MgAg2SiTe2S2 (C2)

MgAg2SiTe2S2 was modelled from MgAg2SiTe4 (I-42m; itself a constructed crystal) by replacing 50% of the Te by S in an ordered pattern.

Method
Structure relaxed by r2SCAN in the program VASP. Also run on that structure: the hybrid HSE06 (VASP). Relaxed separately: PBEsol (VASP).

Computing times, on virtual CPUs of a shared Intel Xeon server
Method | k-points | One run
r2SCAN (VASP) | 6×6×6 | not given
r2SCAN (GPAW) | 6×6×6 | 10 min on 8 CPUs
PBEsol (VASP) | 6×6×6 | not given
r2SCAN+D4 (VASP) | 6×6×6 | not given
mTASK (VASP) | 6×6×6 | not given
HSE06 (VASP) | 3×3×3 | not given
One run is the wall time to compute the 8-atom cell from scratch, at fixed geometry with those k-points, plus any analysis of its bands, orbitals and charges, which differs between methods. Semilocal runs correct the energies, forces and stresses of HSE06 (VASP) for a coarse k-mesh, and a single run's time leaves them out.

Spin-orbit coupling is left out of the properties listed below, though the crystal holds Te. The formation energy's elemental references include the S8 molecule. The HSE06 k-mesh is coarse, which can put its gap about 0.05 eV off.

Structure
data_MgAg2SiTe2S2
_symmetry_space_group_name_H-M 'C2'
_symmetry_Int_Tables_number 5
_cell_length_a 13.357
_cell_length_b 5.871
_cell_length_c 5.811
_cell_angle_alpha 90
_cell_angle_beta 114.29
_cell_angle_gamma 90
loop_
_atom_site_label
_atom_site_fract_x
_atom_site_fract_y
_atom_site_fract_z
Mg1 0 0.9717 0
Si1 0 0.5323 0.5
Ag1 0.2487 0.4897 0.31
Te1 0.1261 0.2767 0.8493
S1 0.1029 0.7316 0.3753

Stability
At 0 K, PBEsol finds no imaginary vibration at the zone centre. Its r2SCAN energy of mixing from MgAg2SiTe4 and MgAg2SiS4 in the I-42m structure is +21 meV/atom.

Properties
Method | Band gap (eV) | Formation energy (eV/atom) | Volume per atom (Å³) | Bulk modulus (GPa)
r2SCAN | 1.50 | −0.531 | 25.96 | 49
HSE06 | 1.99 | n/a | n/a | n/a
PBEsol | 1.01 | −0.415 | 25.27 | 52

In r2SCAN the gap is nearly direct; the valence edge is mainly Te p and Ag d. mTASK in the program VASP disagrees on the band gap, giving 2.62 eV. The hybrid DD-RSH-CAM in the program VASP has no result, as it needs a permittivity, and no sound one was reached.